Relaxed structures: P-3m1 SiTe2(10-10) on Im-3m W(111)

2 cells of SiTe2(10-10) on 3 of W(111), with [1-21-3] along [1-21]; the film is strained by +2.2% and −1.2% in the plane and −1.3% along its normal. The learned potential PET-MAD placed the film on the substrate, for up to three pairs of terminations. DFT then relaxed up to 6 Å on each side of the interface, with the rest of the substrate held and the rest of the film rigid, and the same atoms of each slab alone.

The interface (8 Si, 16 Te and 39 W atoms), relaxed in r2SCAN+rVV10:
63
Lattice="0 7.7376 0 -6.7009 -3.8688 0 0 0 38.4" pbc="T T F"
W -4.463 -0.004 7.115
W -6.696 3.865 7.115
W -2.229 3.865 7.115
W -6.694 1.286 7.845
W -2.227 1.286 7.845
W -4.461 5.154 7.845
W -6.697 -1.295 8.633
W -4.463 2.573 8.633
W -2.229 6.442 8.633
W -4.463 -0.002 9.602
W -6.697 3.867 9.602
W -2.23 3.867 9.602
W -6.698 1.288 10.518
W -2.231 1.288 10.518
W -4.464 5.157 10.518
W -6.699 -1.29 11.428
W -4.465 2.579 11.428
W -2.232 6.447 11.428
W -4.467 0 12.351
W 0 0 12.351
W -2.234 3.869 12.351
W -4.47 -2.581 13.266
W -6.694 1.285 13.285
W -2.237 1.301 13.277
W -2.228 -1.287 14.124
W -4.467 2.577 14.202
W -0.001 2.585 14.191
W -4.469 0.006 15.095
W -0.011 -0.001 15.081
W -2.221 3.87 15.11
W -4.475 5.151 15.92
W -6.686 1.282 16.015
W -2.226 1.306 15.984
W -2.212 6.449 16.792
W 0 2.542 16.972
W -4.498 2.63 16.956
W -4.336 -0.103 17.744
W -0.089 -0.039 17.801
W -2.251 4.043 17.836
Si -4.764 -2.627 18.455
Te -2.46 1.599 18.859
Te -6.5 0.816 18.953
Si -2.547 -1.3 19.265
Te -0.511 7.387 20.589
Te -3.483 4.54 20.654
Te -0.595 3.199 21.976
Te -4.098 1.326 22.081
Si -5.143 -0.703 23.431
Si -1.829 1.212 23.399
Te -6.108 -3.245 24.376
Te -2.757 -1.31 24.376
Te -6.027 0.565 25.468
Te -2.677 2.499 25.468
Si -3.516 0.216 26.544
Si -0.165 2.15 26.544
Te -4.442 -2.401 27.549
Te -1.091 -0.467 27.549
Te -3.944 1.731 28.801
Te -0.593 3.665 28.801
Si -5.549 -1.76 29.746
Si -2.199 0.174 29.746
Te -3.538 -1.385 31.251
Te -0.187 0.549 31.251

The strained slab of P-3m1 SiTe2(10-10) alone (8 Si and 16 Te atoms), relaxed in r2SCAN+rVV10:
24
Lattice="0 7.7376 0 -6.7009 -3.8688 0 0 0 25.92" pbc="T T F"
Te -5.328 0.72 6.684
Te -1.979 2.655 6.682
Si -6.644 -0.874 8.159
Si -3.292 1.061 8.161
Te -4.928 -2.426 9.094
Te -1.575 -0.491 9.094
Te -4.363 1.694 10.373
Te -1.012 3.628 10.373
Si -5.226 -0.848 11.341
Si -1.876 1.086 11.341
Te -6.13 -3.175 12.416
Te -2.78 -1.241 12.416
Te -6.05 0.634 13.508
Te -2.699 2.569 13.508
Si -3.538 0.285 14.585
Si -0.188 2.219 14.585
Te -4.465 -2.332 15.589
Te -1.114 -0.397 15.589
Te -3.966 1.8 16.841
Te -0.616 3.734 16.841
Si -5.572 -1.691 17.786
Si -2.221 0.244 17.786
Te -3.56 -1.316 19.291
Te -0.21 0.618 19.291
